Relaxed crystal structures

Ga3AlN4 (Pmn21), relaxed in r2SCAN:
{"group": "Pmn2_1", "cell": {"a": 6.329, "b": 5.482, "c": 5.146}, "sites": [["Al", "2a", 0, 0.8327, 0], ["Ga", "2a", 0, 0.1646, 0.5003], ["Ga", "4b", 0.2498, 0.3329, 0.0003], ["N", "2a", 0, 0.8315, 0.3671], ["N", "2a", 0, 0.1578, 0.8809], ["N", "4b", 0.2558, 0.3296, 0.3811]]}

Ge2SiN4 (Fd-3m), relaxed in r2SCAN:
{"group": "Fd-3m", "origin": 2, "cell": {"a": 8.065}, "sites": [["Si", "8a", 0.125, 0.125, 0.125], ["Ge", "16d", 0.5, 0.5, 0.5], ["N", "32e", 0.2535, 0.2535, 0.2535]]}

Ge2SiN4 (Imma), relaxed in r2SCAN:
{"group": "Imma", "cell": {"a": 5.714, "b": 5.687, "c": 8.065}, "sites": [["Ge", "4e", 0, 0.25, 0.1277], ["Si", "4b", 0, 0, 0.5], ["Ge", "4d", 0.25, 0.25, 0.75], ["N", "8h", 0, 0.9858, 0.2659], ["N", "8i", 0.2751, 0.25, 0.9954]]}

Ga4AlN5 (I-4m2), relaxed in r2SCAN:
{"group": "I-4m2", "cell": {"a": 3.168, "c": 22.351}, "sites": [["Al", "2a", 0, 0, 0], ["Ga", "4e", 0, 0, 0.1993], ["Ga", "4e", 0, 0, 0.4021], ["N", "4f", 0, 0.5, 0.0467], ["N", "4f", 0, 0.5, 0.8513], ["N", "2c", 0, 0.5, 0.25]]}

Ga4AlN5 (P-4m2), relaxed in r2SCAN:
{"group": "P-4m2", "cell": {"a": 3.166, "c": 67.079}, "sites": [["Al", "2g", 0, 0.5, 0.9505], ["Al", "2g", 0, 0.5, 0.1486], ["Al", "2g", 0, 0.5, 0.7522], ["Ga", "2g", 0, 0.5, 0.0169], ["Ga", "2g", 0, 0.5, 0.0822], ["Ga", "2g", 0, 0.5, 0.884], ["Ga", "2g", 0, 0.5, 0.8187], ["Ga", "2g", 0, 0.5, 0.2151], ["Ga", "2g", 0, 0.5, 0.2804], ["Ga", "2g", 0, 0.5, 0.6858], ["Ga", "2g", 0, 0.5, 0.348], ["Ga", "2g", 0, 0.5, 0.6182], ["Ga", "2g", 0, 0.5, 0.4155], ["Ga", "2g", 0, 0.5, 0.5507], ["Ga", "2g", 0, 0.5, 0.4831], ["N", "1a", 0, 0, 0], ["N", "2f", 0.5, 0.5, 0.034], ["N", "2e", 0, 0, 0.0651], ["N", "2f", 0.5, 0.5, 0.0991], ["N", "2e", 0, 0, 0.1331], ["N", "2f", 0.5, 0.5, 0.1642], ["N", "2e", 0, 0, 0.1982], ["N", "2f", 0.5, 0.5, 0.2322], ["N", "2e", 0, 0, 0.2633], ["N", "2f", 0.5, 0.5, 0.2973], ["N", "2e", 0, 0, 0.3311], ["N", "2f", 0.5, 0.5, 0.3649], ["N", "2e", 0, 0, 0.3987], ["N", "2f", 0.5, 0.5, 0.4324], ["N", "2e", 0, 0, 0.4662], ["N", "1c", 0.5, 0.5, 0.5]]}

Ga4AlN5 (I-4m2), relaxed in r2SCAN:
{"group": "I-4m2", "cell": {"a": 3.167, "c": 67.054}, "sites": [["Al", "2a", 0, 0, 0], ["Al", "4e", 0, 0, 0.0653], ["Ga", "4e", 0, 0, 0.4673], ["Ga", "4e", 0, 0, 0.402], ["Ga", "4e", 0, 0, 0.1318], ["Ga", "4e", 0, 0, 0.3344], ["Ga", "4e", 0, 0, 0.1993], ["Ga", "4e", 0, 0, 0.2669], ["N", "4f", 0, 0.5, 0.0156], ["N", "4f", 0, 0.5, 0.9502], ["N", "4f", 0, 0.5, 0.0809], ["N", "4f", 0, 0.5, 0.8851], ["N", "4f", 0, 0.5, 0.1487], ["N", "4f", 0, 0.5, 0.8176], ["N", "4f", 0, 0.5, 0.2162], ["N", "2d", 0, 0.5, 0.75]]}
